Relaxed point defects in BeCdSi2P4 (I-4)

Each is one defect in a periodic cell, named by the atoms that it adds and removes. Nearby atoms may have rearranged, and its site needn't be the most stable one. Unless it was free, the lattice is the bulk crystal's, which may come from another functional.

Ir in place of one Be atom (Be5Cd6IrP24Si12, charge -3), loosely relaxed in r2SCAN:
48
Lattice="2.6878 -8.0634 -5.2333 2.6878 8.0634 -5.2333 8.0634 -2.6878 5.2333" pbc="T T T"
Cd 5.355 -2.708 -7.877
Si 8.054 -0.069 -7.853
Cd 5.365 2.717 -7.82
P 6.862 1.231 -6.454
P 6.898 -4.084 -6.414
P 3.892 -1.248 -6.435
P 9.283 -1.233 -6.394
P 3.856 4.142 -6.396
Si 5.402 -5.371 -5.284
Si 5.379 0.003 -5.251
Ir 2.698 -8.045 -5.215
Be 2.68 -2.684 -5.209
Be 8.112 -2.68 -5.227
Si 10.748 -0.003 -5.154
Be 8.058 2.656 -5.233
Si 5.348 5.346 -5.172
P 6.609 3.839 -4.055
P 6.602 -6.877 -4.04
P 4.142 -3.908 -4.032
P 9.524 -3.897 -4.042
P 6.624 -1.483 -4.042
P 12.006 -1.416 -3.99
P 4.109 1.448 -4.042
P 9.483 1.483 -4.035
P 4.13 6.795 -4.02
Cd 8.095 -5.415 -2.634
Si 5.375 -2.694 -2.605
Si 10.767 -2.638 -2.623
Cd 2.676 -0.041 -2.596
Cd 8.062 -0.004 -2.608
Si 5.363 2.66 -2.601
Si 10.667 2.708 -2.569
Cd 8.001 5.349 -2.607
P 9.549 -6.836 -1.151
P 6.59 -3.967 -1.199
P 4.155 -1.479 -1.173
P 9.505 -1.461 -1.167
P 1.273 1.435 -1.2
P 6.531 1.376 -1.182
P 9.493 3.98 -1.194
Si 8.054 2.694 -0.071
Si 8.028 -2.693 0.034
Be 5.34 -0.032 0.026
Be 10.718 0.005 0.017
P 9.267 -4.183 1.222
P 6.793 -1.224 1.244
P 9.262 1.215 1.179
Si 8.101 -0.024 2.665

Ir in place of one Be atom (Be15Cd16IrP64Si32, charge +1), relaxed in r2SCAN:
128
Lattice="0 -10.7512 -10.4666 -10.7512 0 -10.4666 10.7512 0 -10.4666" pbc="T T T"
P 1.476 -9.499 -27.375
P -1.256 -9.283 -24.987
P 4.126 -9.281 -24.979
P 1.251 -6.859 -24.98
Cd -2.69 -10.749 -23.55
Si -0.002 -8.074 -23.568
Cd -2.703 -5.408 -23.562
Cd 2.701 -5.402 -23.552
Si -0.009 -2.769 -23.607
P -4.167 -9.308 -22.142
P 1.208 -9.315 -22.14
P 6.598 -9.308 -22.139
P -1.219 -6.832 -22.145
P 4.172 -6.83 -22.132
P 1.201 -3.967 -22.147
Be -5.378 -10.744 -20.951
Si -2.694 -8.067 -20.934
Si 2.688 -8.073 -20.942
Be -5.375 -5.374 -20.921
Be -0.009 -5.408 -20.949
Si -2.782 -2.812 -20.92
P 9.37 -9.554 -19.78
P -6.808 -9.507 -19.766
P 1.391 -1.204 -19.771
P -1.436 -9.536 -19.742
P 3.943 -9.544 -19.748
P -3.945 -6.599 -19.73
P 1.431 -6.605 -19.746
P 6.822 -6.595 -19.75
P -1.443 -4.2 -19.735
P 3.929 -4.156 -19.748
Si -8.065 -10.711 -18.351
Si -2.688 -10.749 -18.328
Cd -10.732 -8.06 -18.327
Cd -5.373 -8.068 -18.289
Cd -0.006 -8.066 -18.305
Cd 5.372 -8.063 -18.322
Si -2.695 -5.395 -18.307
Si 2.677 -5.375 -18.342
Cd -5.381 -2.68 -18.29
Cd -0.026 -2.687 -18.326
P -3.885 -9.503 -16.892
P 1.479 -9.503 -16.898
P 6.845 -9.517 -16.922
P -6.852 -6.615 -16.896
P -1.473 -6.623 -16.888
P 3.899 -6.614 -16.918
P 9.27 -6.639 -16.925
P -3.901 -4.133 -16.897
P 1.478 -4.109 -16.927
P 6.85 -4.134 -16.92
P -1.482 -1.245 -16.909
P 3.902 -1.232 -16.922
Si -5.363 -10.744 -15.701
Si -0.002 -10.75 -15.711
Be -8.059 -8.062 -15.714
Be -2.68 -8.061 -15.697
Be 2.693 -8.055 -15.721
Be 8.062 -8.081 -15.731
Si -10.748 -5.403 -15.724
Si -5.376 -5.376 -15.695
Si 5.375 -5.374 -15.717
Si -0.005 -5.344 -15.722
Be -2.693 -2.685 -15.715
Be 2.689 -2.671 -15.732
Si -0.001 0.001 -15.712
P -1.229 -9.267 -14.495
P 4.084 -9.285 -14.475
P 6.618 -6.87 -14.54
P -4.119 -6.847 -14.502
P 1.273 -6.803 -14.548
P -6.631 -3.904 -14.501
P -1.255 -3.889 -14.513
P 4.129 -3.881 -14.538
P 9.476 -3.947 -14.547
P -4.129 -1.469 -14.511
P 1.254 -1.468 -14.523
P 6.663 -1.466 -14.477
Si -5.372 -8.07 -13.098
Si 5.377 -8.063 -13.095
Si 0.009 -7.979 -13.139
Cd -2.705 -5.346 -13.085
Cd 2.696 -5.341 -13.094
Si -5.384 -2.679 -13.096
Si 0.001 -2.675 -13.102
Si 5.369 -2.685 -13.096
Cd 2.685 0.001 -13.086
Cd -2.616 -10.741 -13.026
P -1.205 -6.783 -11.68
P 4.217 -6.748 -11.698
P 6.53 -3.999 -11.699
P -4.175 -3.919 -11.664
P 1.216 -3.916 -11.677
P -6.603 -1.437 -11.673
P -1.21 -1.434 -11.674
P 4.164 -1.439 -11.675
P 1.269 -9.112 -11.634
P 9.472 -1.637 -11.644
Si -2.673 -8.046 -10.501
Si 2.776 -7.935 -10.452
Be -5.376 -5.376 -10.481
Be 0.008 -5.342 -10.483
Si -8.077 -2.708 -10.503
Si -2.689 -2.676 -10.477
Si 2.692 -2.682 -10.468
Be 0 0 -10.477
Be 5.38 -0.005 -10.485
P 1.439 -6.549 -9.265
P 3.944 -4.15 -9.265
P -1.434 -4.146 -9.281
P -3.944 -1.207 -9.281
P 1.434 -1.215 -9.274
P 6.808 -1.24 -9.297
Si -2.679 -5.375 -7.876
Cd -5.377 -2.685 -7.856
Si 2.685 0.001 -7.861
Si 8.064 -0.029 -7.887
Si 2.693 -5.353 -7.841
Cd 0 -2.683 -7.839
P 1.471 -4.123 -6.423
P -1.482 -1.245 -6.432
P 3.882 -1.245 -6.425
Be -2.693 -2.695 -5.256
Be 2.682 -2.689 -5.229
Si 5.361 -0.005 -5.233
P 1.228 -1.481 -4.032
Cd 2.608 -0.004 -2.558
Ir 0.006 -0.01 -0.245

Ir in place of one Be atom (Be15Cd16IrP64Si32, charge +3), relaxed in r2SCAN:
128
Lattice="0 -10.7512 -10.4666 -10.7512 0 -10.4666 10.7512 0 -10.4666" pbc="T T T"
P 1.478 -9.498 -27.331
Be -2.69 -8.073 -26.166
Si 0.005 -10.75 -26.125
P -1.257 -9.276 -24.964
P 4.133 -9.281 -24.966
P 1.257 -6.855 -24.964
Si 0.004 -8.071 -23.55
Cd -2.682 -5.4 -23.551
Cd 2.696 -10.747 -23.534
Si -5.367 -8.061 -23.54
P -4.164 -9.311 -22.125
P 1.216 -9.312 -22.131
P 6.589 -9.31 -22.14
P -1.212 -6.828 -22.137
P 4.173 -6.818 -22.128
P 1.199 -3.942 -22.148
Be -0.002 -5.403 -20.958
Be 0.006 -10.749 -20.941
Be 5.363 -10.738 -20.941
Si -2.682 -8.069 -20.93
Si 2.688 -8.064 -20.939
Si -7.999 -8.016 -20.885
Be -5.37 -5.374 -20.911
Si -2.742 -2.73 -20.886
P 1.432 -6.591 -19.751
P -1.428 -4.176 -19.751
P -6.803 -9.557 -19.742
P -1.426 -9.535 -19.742
P 3.944 -9.529 -19.743
P 9.311 -9.546 -19.723
P -3.941 -6.593 -19.742
P 6.813 -6.591 -19.738
P 3.95 -4.161 -19.74
P 1.452 -1.202 -19.723
Si -8.027 -10.709 -18.252
Si 2.688 -10.745 -18.336
Cd -5.36 -8.063 -18.297
Cd 0 -8.057 -18.317
Cd 5.364 -8.057 -18.314
Cd -10.689 -8.041 -18.288
Si -8.043 -5.369 -18.314
Si -2.699 -5.377 -18.315
Si 2.687 -5.379 -18.344
Cd -5.384 -2.683 -18.297
Cd -0.052 -2.705 -18.288
Si -2.715 -0.036 -18.251
P -3.883 -9.509 -16.907
P 1.484 -9.496 -16.913
P 6.825 -9.492 -16.879
P -6.843 -6.625 -16.898
P -1.47 -6.61 -16.909
P 3.898 -6.609 -16.903
P 9.257 -6.643 -16.922
P -3.898 -4.121 -16.899
P 1.502 -4.105 -16.921
P 6.861 -4.137 -16.903
P 3.937 -1.254 -16.88
P -1.469 -1.249 -16.864
Si -5.345 -10.733 -15.684
Be 2.685 -8.055 -15.725
Be -8.044 -8.047 -15.687
Be -2.691 -8.05 -15.731
Si -10.729 -5.407 -15.723
Si -5.37 -5.374 -15.696
Si 5.38 -5.374 -15.702
Si -0.013 -5.343 -15.722
Be -2.695 -2.7 -15.686
Be 2.703 -2.675 -15.701
Si -5.396 -0.012 -15.683
P -1.247 -9.278 -14.548
P 4.101 -9.255 -14.485
P 6.623 -6.858 -14.514
P -4.109 -6.847 -14.513
P 1.273 -6.809 -14.543
P -6.631 -3.901 -14.512
P -1.246 -3.894 -14.496
P 4.138 -3.89 -14.513
P 9.49 -3.941 -14.543
P -4.124 -1.468 -14.501
P 1.268 -1.474 -14.499
P 6.658 -1.495 -14.489
Si -0.033 -8.009 -13.174
Cd -2.68 -10.701 -13.1
Si -5.372 -8.05 -13.098
Cd -8.043 -5.391 -13.087
Cd -2.701 -5.356 -13.087
Cd 2.689 -5.345 -13.084
Si -5.369 -2.698 -13.098
Si 0.005 -2.674 -13.083
Si 5.375 -2.684 -13.074
Cd -8.065 -0.048 -13.098
Cd -2.689 0 -13.067
P 1.229 -9.237 -11.706
P -1.189 -6.804 -11.68
P 4.172 -6.786 -11.682
P 6.587 -3.96 -11.681
P -4.163 -3.93 -11.66
P 1.222 -3.918 -11.67
P 9.531 -1.507 -11.707
P -6.58 -1.439 -11.673
P -1.207 -1.434 -11.665
P 4.173 -1.435 -11.658
Ir 0.006 -10.749 -10.53
Si -2.704 -8.018 -10.518
Be -5.369 -5.376 -10.482
Be 0.014 -5.344 -10.491
Si -8.037 -2.732 -10.516
Si -2.678 -2.684 -10.473
Si 2.692 -2.678 -10.463
Be -5.35 -0.012 -10.475
P 1.438 -6.571 -9.284
P -1.421 -4.157 -9.285
P 3.95 -4.155 -9.276
P -3.934 -1.22 -9.276
P 1.436 -1.213 -9.274
P 6.814 -1.192 -9.274
Si -2.679 -5.367 -7.877
Cd 0.008 -2.689 -7.85
Si -2.68 -0.001 -7.87
Cd -5.357 -2.69 -7.849
P 1.479 -4.137 -6.442
P -1.476 -1.251 -6.447
P 3.893 -1.237 -6.44
Be -2.673 -2.694 -5.259
Be 2.703 -2.699 -5.265
Si 0.005 0 -5.279
P 1.257 -1.473 -4.082
Si 0.04 -2.738 -2.708

Ir in place of one Be atom (Be15Cd16IrP64Si32, charge -1), relaxed in r2SCAN:
128
Lattice="0 -10.7512 -10.4666 -10.7512 0 -10.4666 10.7512 0 -10.4666" pbc="T T T"
P 1.479 -9.528 -27.423
P -1.252 -9.285 -24.998
P 4.112 -9.283 -24.991
P 1.25 -6.868 -24.992
Si -0.006 -8.073 -23.572
Si 5.358 -8.07 -23.568
Cd 2.666 -5.383 -23.553
Cd -2.695 -5.388 -23.547
Si -0.026 -2.713 -23.502
P -4.152 -9.309 -22.144
P 1.207 -9.31 -22.137
P 6.56 -9.292 -22.131
P -1.21 -6.827 -22.138
P 4.154 -6.821 -22.142
P 1.221 -3.952 -22.107
Be -5.364 -10.749 -20.95
Si -2.686 -8.066 -20.932
Si 2.685 -8.066 -20.932
Si 7.989 -7.997 -20.916
Be -5.377 -5.378 -20.93
Be 0.001 -5.387 -20.935
Si 2.76 -2.761 -20.92
Ir -0.004 -0.003 -20.93
P -6.79 -9.519 -19.765
P 9.235 -9.462 -19.813
P 1.514 -1.29 -19.821
P -1.431 -9.538 -19.734
P 3.931 -9.543 -19.734
P -3.941 -6.599 -19.729
P 1.433 -6.602 -19.727
P 6.742 -6.541 -19.722
P -1.452 -4.185 -19.736
P 4.008 -4.214 -19.723
Si 8.034 -10.728 -18.383
Cd 0 -2.659 -18.371
Si 2.673 -10.749 -18.311
Cd -5.37 -8.078 -18.29
Cd -0.001 -8.07 -18.288
Cd 5.354 -8.059 -18.296
Si -2.684 -5.393 -18.312
Si 2.699 -5.385 -18.324
Cd 5.391 -2.693 -18.295
P -1.485 -1.225 -16.957
P -3.882 -9.509 -16.879
P 1.47 -9.511 -16.871
P 6.836 -9.512 -16.908
P -6.853 -6.616 -16.902
P -1.475 -6.628 -16.877
P 3.885 -6.624 -16.876
P 9.276 -6.634 -16.929
P -3.901 -4.136 -16.904
P 1.469 -4.117 -16.931
P 6.861 -4.128 -16.876
P 3.909 -1.241 -16.909
Si 5.364 -10.743 -15.693
Be -8.073 -8.082 -15.745
Be -2.669 -8.074 -15.671
Be 2.681 -8.064 -15.682
Be 8.062 -8.069 -15.734
Si -5.377 -5.376 -15.696
Si 0.008 -5.365 -15.705
Si 5.373 -5.377 -15.697
Si 10.74 -5.389 -15.706
Be -2.679 -2.672 -15.744
Be 2.687 -2.685 -15.735
Be 8.067 -2.69 -15.683
Si -0.003 -0.001 -15.743
Si 5.383 -0.01 -15.695
P 4.109 -9.284 -14.477
P -4.127 -6.85 -14.5
P 6.635 -6.858 -14.524
P 1.245 -6.838 -14.495
P -6.628 -3.904 -14.498
P -1.253 -3.887 -14.524
P 4.112 -3.895 -14.523
P 9.502 -3.919 -14.498
P -4.115 -1.471 -14.525
P 1.248 -1.469 -14.533
P 6.638 -1.469 -14.478
P -1.236 -9.276 -14.444
Si 5.387 -8.056 -13.095
Cd -2.673 -5.37 -13.088
Cd 2.687 -5.364 -13.08
Si -5.361 -2.682 -13.101
Si 0.001 -2.677 -13.106
Si 5.36 -2.695 -13.094
Cd -2.681 -0.001 -13.092
Cd 2.674 0 -13.092
Si 0.021 -8.042 -13.031
Cd -8.089 0.001 -13.009
Cd 8.084 -0.002 -13.008
P 4.211 -6.771 -11.685
P 6.535 -3.982 -11.683
P -4.158 -3.932 -11.676
P 1.204 -3.925 -11.671
P -6.565 -1.461 -11.665
P -1.212 -1.442 -11.671
P 4.148 -1.443 -11.677
P 1.286 -9.233 -11.592
P -1.228 -6.801 -11.639
P 9.462 -1.524 -11.596
Si 2.751 -7.989 -10.477
Be -5.375 -5.377 -10.488
Be -0.004 -5.366 -10.468
Si 7.995 -2.764 -10.477
Si -2.688 -2.688 -10.467
Si 2.682 -2.688 -10.466
Be -0.001 -0.001 -10.477
Be 5.364 -0.005 -10.483
P 1.448 -6.568 -9.268
P -1.438 -4.152 -9.261
P 3.937 -4.155 -9.264
P -3.934 -1.213 -9.267
P 1.428 -1.217 -9.266
P 6.787 -1.236 -9.296
Cd -0.004 -8.09 -7.901
Si -2.704 -5.366 -7.857
Si -8.04 -0.023 -7.918
Si 2.68 -5.36 -7.845
Cd -0.005 -2.683 -7.821
Cd 5.363 -2.675 -7.824
Si -2.679 -0.003 -7.845
P 1.472 -4.125 -6.411
P -1.475 -1.241 -6.404
P 3.879 -1.242 -6.413
Be 2.668 -2.68 -5.206
Si -0.001 -0.002 -5.186
P 1.234 -1.479 -3.979

Ir in place of one Be atom (Be15Cd16IrP64Si32, charge -2, atomic moments summing to 0.6 μB), relaxed in r2SCAN:
128
Lattice="0 -10.7512 -10.4666 -10.7512 0 -10.4666 10.7512 0 -10.4666" pbc="T T T"
P 1.487 -9.525 -27.402
P -1.249 -9.285 -24.989
P 4.123 -9.281 -24.981
P 1.252 -6.859 -24.984
Si -0.003 -8.069 -23.567
Si 5.367 -8.068 -23.557
Cd 8.079 -10.745 -23.485
Cd 2.657 -5.368 -23.533
Si -0.04 -2.696 -23.515
P -4.156 -9.309 -22.143
P 1.21 -9.309 -22.134
P 6.568 -9.292 -22.123
P -1.209 -6.82 -22.137
P 4.155 -6.817 -22.137
P 1.207 -3.927 -22.106
Si -2.688 -8.064 -20.937
Si 2.689 -8.064 -20.928
Si 8.022 -8.032 -20.891
Be 0.003 -5.374 -20.934
Si 2.727 -2.728 -20.894
Ir -0.001 -0.001 -20.921
P -6.811 -9.537 -19.762
P 9.264 -9.48 -19.768
P 1.488 -1.275 -19.774
P -1.434 -9.537 -19.735
P 3.939 -9.543 -19.734
P -3.943 -6.6 -19.732
P 1.436 -6.597 -19.728
P 6.754 -6.554 -19.728
P -1.452 -4.179 -19.741
P 3.999 -4.204 -19.729
Si 8.053 -10.717 -18.367
Cd -0.011 -2.661 -18.36
Cd -5.384 -8.089 -18.308
Cd 0 -8.068 -18.292
Cd 5.37 -8.065 -18.291
Si -2.686 -5.385 -18.32
Si 2.705 -5.38 -18.323
Si 8.045 -5.374 -18.323
Cd 5.379 -2.692 -18.29
P -3.891 -9.51 -16.885
P 1.471 -9.514 -16.878
P 6.838 -9.523 -16.895
P -6.85 -6.621 -16.901
P -1.479 -6.622 -16.887
P 3.887 -6.628 -16.878
P 9.274 -6.641 -16.927
P -3.902 -4.134 -16.901
P 1.474 -4.114 -16.93
P 6.861 -4.129 -16.878
P -1.487 -1.231 -16.934
P 3.913 -1.235 -16.893
Si 5.361 -10.74 -15.685
Be -8.069 -8.081 -15.729
Be -2.672 -8.073 -15.684
Be 2.68 -8.064 -15.684
Be 8.061 -8.075 -15.731
Si -5.376 -5.377 -15.694
Si 0.015 -5.364 -15.717
Si 5.374 -5.379 -15.698
Si 10.735 -5.393 -15.715
Be -2.681 -2.675 -15.728
Be 2.69 -2.683 -15.731
Be 8.071 -2.694 -15.686
Si 0 -0.002 -15.737
Si 5.389 -0.017 -15.684
P -1.241 -9.273 -14.462
P 4.105 -9.287 -14.479
P 6.636 -6.859 -14.522
P -4.122 -6.849 -14.498
P 1.236 -6.836 -14.51
P -6.63 -3.907 -14.496
P -1.252 -3.899 -14.517
P 4.114 -3.898 -14.522
P 9.512 -3.923 -14.511
P -4.123 -1.476 -14.515
P 1.249 -1.472 -14.524
P 6.644 -1.474 -14.48
Si 5.38 -8.056 -13.096
Cd -2.66 -5.388 -13.067
Cd 2.687 -5.377 -13.087
Cd 8.06 -5.378 -13.087
Si -5.368 -2.687 -13.09
Si 0.001 -2.685 -13.101
Si 5.368 -2.7 -13.095
Cd -2.684 -0.004 -13.088
Cd 2.68 0 -13.088
Si 0.037 -8.061 -13.046
Cd -8.083 -0.015 -13.018
P 4.202 -6.782 -11.68
P 6.549 -3.971 -11.678
P -4.157 -3.939 -11.67
P 1.207 -3.934 -11.67
P -6.57 -1.464 -11.655
P -1.212 -1.446 -11.668
P 4.154 -1.447 -11.676
P 1.273 -9.263 -11.634
P -1.21 -6.829 -11.636
P 9.481 -1.493 -11.636
Si 2.725 -8.025 -10.499
Be -5.374 -5.379 -10.474
Be -0.001 -5.382 -10.468
Be 5.377 -5.378 -10.473
Si -2.689 -2.693 -10.462
Si 2.686 -2.694 -10.469
Si 8.03 -2.73 -10.5
Be -5.374 0 -10.481
Be 0 -0.003 -10.475
Be 5.376 -0.006 -10.482
P 1.453 -6.579 -9.274
P -1.437 -4.161 -9.263
P 3.944 -4.157 -9.266
P -3.94 -1.215 -9.266
P 1.432 -1.22 -9.267
P 6.811 -1.222 -9.296
Cd 0.008 -8.09 -7.891
Si 2.685 -5.369 -7.853
Si -8.054 -0.041 -7.9
Cd -0.003 -2.689 -7.825
Cd 5.381 -2.666 -7.84
Si -2.683 -0.004 -7.847
Si 2.68 0 -7.847
P 1.476 -4.134 -6.42
P -1.472 -1.241 -6.411
P 3.889 -1.246 -6.418
Be 2.673 -2.684 -5.218
Si 0 -0.003 -5.188
P 1.239 -1.486 -3.997

Ir in place of one Be atom (Be15Cd16IrP64Si32, atomic moments summing to 0.6 μB), relaxed in r2SCAN:
128
Lattice="0 -10.7512 -10.4666 -10.7512 0 -10.4666 10.7512 0 -10.4666" pbc="T T T"
P 1.48 -9.514 -27.398
Si -0.001 -5.397 -26.181
P -1.251 -9.285 -24.99
P 4.122 -9.282 -24.982
P 1.254 -6.864 -24.984
Cd 2.682 -10.75 -23.553
Si -0.001 -8.074 -23.568
Cd -2.698 -5.398 -23.551
Si -0.016 -2.746 -23.554
Cd 8.106 -10.746 -23.488
Cd 2.687 -5.392 -23.55
P -4.156 -9.309 -22.14
P 1.21 -9.313 -22.135
P 6.582 -9.3 -22.132
P -1.213 -6.83 -22.14
P 4.166 -6.825 -22.134
P 1.214 -3.961 -22.125
Be -5.368 -10.747 -20.948
Si -2.688 -8.066 -20.93
Si 2.688 -8.07 -20.935
Be -5.374 -5.376 -20.923
Be -0.002 -5.397 -20.941
Si -2.776 -2.794 -20.925
Si 2.713 -2.727 -20.94
P -6.794 -9.514 -19.76
P 9.309 -9.514 -19.791
P 1.449 -1.24 -19.794
P -1.431 -9.536 -19.735
P 3.939 -9.543 -19.739
P -3.941 -6.6 -19.726
P 1.433 -6.604 -19.735
P 6.789 -6.573 -19.736
P -1.446 -4.191 -19.733
P 3.967 -4.181 -19.734
Si -8.05 -10.744 -18.364
Si 2.682 -10.75 -18.317
Cd -5.369 -8.073 -18.284
Cd 0 -8.069 -18.294
Cd 5.366 -8.061 -18.308
Si -2.687 -5.394 -18.307
Si 2.69 -5.381 -18.331
Cd -5.384 -2.678 -18.285
Cd -0.008 -2.674 -18.344
P -3.88 -9.507 -16.883
P 1.477 -9.507 -16.882
P 6.843 -9.513 -16.913
P -6.849 -6.614 -16.896
P -1.471 -6.626 -16.881
P 3.896 -6.618 -16.896
P 9.274 -6.636 -16.924
P -3.899 -4.135 -16.897
P 1.476 -4.115 -16.926
P 6.857 -4.133 -16.897
P -1.48 -1.235 -16.932
P 3.908 -1.237 -16.914
Si 5.366 -10.749 -15.696
Be -8.063 -8.073 -15.727
Be -2.671 -8.068 -15.681
Be 2.691 -8.059 -15.701
Be 8.065 -8.075 -15.73
Si -5.373 -5.376 -15.691
Si 0.004 -5.354 -15.712
Si 5.377 -5.376 -15.703
Be -8.075 -2.685 -15.681
Be -2.684 -2.678 -15.727
Be 2.689 -2.678 -15.731
Be 8.064 -2.694 -15.702
Si 0.001 0 -15.726
P -1.228 -9.271 -14.467
P 4.102 -9.284 -14.478
P 6.631 -6.864 -14.53
P -4.12 -6.85 -14.498
P 1.263 -6.818 -14.521
P -6.628 -3.904 -14.497
P -1.252 -3.888 -14.517
P 4.122 -3.889 -14.529
P 9.49 -3.936 -14.522
P -4.121 -1.471 -14.516
P 1.253 -1.468 -14.525
P 6.65 -1.469 -14.479
Si -5.38 -8.07 -13.096
Si 5.387 -8.061 -13.095
Si 0.019 -8.006 -13.084
Cd -2.687 -5.358 -13.083
Cd 2.696 -5.353 -13.082
Si -5.371 -2.681 -13.095
Si 0.003 -2.677 -13.101
Si 5.365 -2.69 -13.094
Cd -2.683 0 -13.086
Cd -8.107 -0.003 -13.022
P -1.215 -6.79 -11.658
P 4.222 -6.759 -11.69
P 6.53 -3.992 -11.689
P -4.164 -3.926 -11.666
P 1.213 -3.92 -11.672
P -6.582 -1.448 -11.666
P -1.208 -1.437 -11.67
P 4.157 -1.441 -11.674
P 1.299 -9.16 -11.622
P 9.451 -1.595 -11.628
Si -2.708 -8.03 -10.471
Si 2.776 -7.957 -10.459
Be -5.373 -5.377 -10.479
Be 0.006 -5.355 -10.474
Si -2.685 -2.682 -10.47
Si 2.689 -2.685 -10.464
Be 0.002 -0.001 -10.473
Be 5.373 -0.005 -10.482
P 1.448 -6.561 -9.264
P 3.943 -4.153 -9.262
P -1.431 -4.149 -9.27
P -3.936 -1.21 -9.272
P 1.433 -1.217 -9.267
P 6.796 -1.238 -9.291
Cd 0.008 -8.073 -7.876
Si -2.688 -5.37 -7.865
Si -2.681 -0.001 -7.851
Si 8.05 -0.003 -7.897
Si 2.689 -5.357 -7.84
Cd -5.366 -2.689 -7.84
Cd -0.001 -2.683 -7.827
P 1.474 -4.124 -6.416
P -1.477 -1.244 -6.416
P 3.882 -1.244 -6.416
Si -5.364 -0.002 -5.23
Si 0.001 -0.001 -5.213
P 1.232 -1.481 -4.003
Ir 0.001 -0.006 -0.168

Ir in place of one Be atom (Be15Cd16IrP64Si32, charge +2, atomic moments summing to 0.6 μB), relaxed in r2SCAN:
128
Lattice="0 -10.7512 -10.4666 -10.7512 0 -10.4666 10.7512 0 -10.4666" pbc="T T T"
P 1.477 -9.513 -27.359
P -1.259 -9.278 -24.977
P 4.128 -9.281 -24.978
P 1.254 -6.862 -24.98
Si 0.001 -8.073 -23.562
Cd 2.694 -10.749 -23.546
Si -5.372 -8.062 -23.549
Cd -2.684 -5.395 -23.549
P -4.165 -9.312 -22.133
P 1.215 -9.312 -22.139
P 6.577 -9.301 -22.144
P -1.209 -6.828 -22.14
P 4.166 -6.819 -22.144
P 1.215 -3.95 -22.14
Be 0.002 -5.398 -20.957
Be 0.003 -10.75 -20.949
Be 5.361 -10.738 -20.948
Si -2.684 -8.069 -20.937
Si 2.688 -8.063 -20.945
Si -8.032 -8.042 -20.898
Be -5.373 -5.375 -20.925
Si -2.717 -2.707 -20.899
Ir 0.003 0.001 -20.88
P 9.236 -9.485 -19.753
P -1.431 -4.173 -19.754
P 1.518 -1.265 -19.754
P -6.803 -9.555 -19.746
P -1.428 -9.535 -19.744
P 3.939 -9.53 -19.745
P -3.942 -6.595 -19.748
P 1.434 -6.594 -19.748
P 6.771 -6.562 -19.734
P 3.984 -4.189 -19.736
Si -8.026 -10.736 -18.279
Si 2.684 -10.746 -18.336
Cd -10.705 -8.058 -18.308
Cd -5.366 -8.065 -18.306
Cd -0.002 -8.061 -18.314
Cd 5.352 -8.054 -18.31
Si -2.696 -5.378 -18.326
Si 2.693 -5.382 -18.342
Cd -0.044 -2.688 -18.309
Si -2.725 -0.01 -18.278
P -3.887 -9.508 -16.909
P 1.479 -9.501 -16.908
P 6.82 -9.491 -16.886
P -6.851 -6.624 -16.909
P -1.473 -6.611 -16.909
P 3.887 -6.613 -16.893
P 9.259 -6.642 -16.928
P -3.897 -4.122 -16.91
P 1.493 -4.107 -16.928
P 6.866 -4.134 -16.894
P 3.934 -1.256 -16.886
P -1.476 -1.234 -16.892
Si -5.35 -10.74 -15.691
Be -8.052 -8.059 -15.709
Be -2.69 -8.052 -15.728
Be 2.678 -8.06 -15.715
Be 8.056 -8.069 -15.709
Si -10.738 -5.401 -15.722
Si -5.373 -5.374 -15.712
Si 5.377 -5.374 -15.705
Si -0.011 -5.35 -15.72
Be -2.693 -2.689 -15.708
Be 2.701 -2.68 -15.71
Si 0.002 0.001 -15.682
P -1.252 -9.273 -14.533
P 4.105 -9.262 -14.493
P 6.622 -6.853 -14.512
P -4.117 -6.844 -14.521
P 1.261 -6.819 -14.526
P -6.63 -3.906 -14.521
P -1.25 -3.888 -14.513
P 4.133 -3.896 -14.512
P 9.495 -3.931 -14.526
P -4.125 -1.467 -14.513
P 1.263 -1.472 -14.512
P 6.649 -1.487 -14.495
Cd -2.691 -10.709 -13.094
Si -5.377 -8.052 -13.109
Si -0.035 -8.023 -13.134
Cd -8.055 -5.391 -13.101
Cd -2.695 -5.357 -13.101
Cd 2.685 -5.352 -13.081
Si -10.714 -2.725 -13.135
Si -5.37 -2.696 -13.11
Si 0.001 -2.674 -13.095
Si 5.373 -2.684 -13.082
Cd -8.057 -0.04 -13.096
Cd -2.693 0.001 -13.078
P 1.213 -9.294 -11.701
P -1.212 -6.797 -11.673
P 4.159 -6.804 -11.678
P -4.163 -3.929 -11.676
P 1.212 -3.918 -11.673
P 6.593 -3.944 -11.678
P 9.543 -1.454 -11.699
P -6.573 -1.447 -11.679
P -1.212 -1.435 -11.672
P 4.168 -1.435 -11.666
Si -2.747 -7.984 -10.505
Be -5.372 -5.376 -10.498
Be 0.003 -5.35 -10.49
Si -7.999 -2.766 -10.507
Si -2.684 -2.686 -10.479
Si 2.687 -2.679 -10.47
Be -5.355 -0.012 -10.482
P 1.433 -6.576 -9.287
P -1.43 -4.155 -9.282
P 3.945 -4.156 -9.283
P -3.935 -1.22 -9.278
P 1.432 -1.214 -9.276
P 6.806 -1.196 -9.278
Si -2.69 -5.365 -7.875
Si 2.698 -5.369 -7.859
Si -2.681 -0.001 -7.87
Cd -5.352 -2.693 -7.845
Cd 0.003 -2.687 -7.847
Cd 5.365 -2.683 -7.839
P 1.475 -4.137 -6.443
P -1.477 -1.247 -6.442
P 3.89 -1.239 -6.441
Be 2.695 -2.697 -5.262
Si 0.002 0 -5.259
Be -2.673 -2.69 -5.249
Si 5.354 -0.007 -5.224
P 1.257 -1.478 -4.067
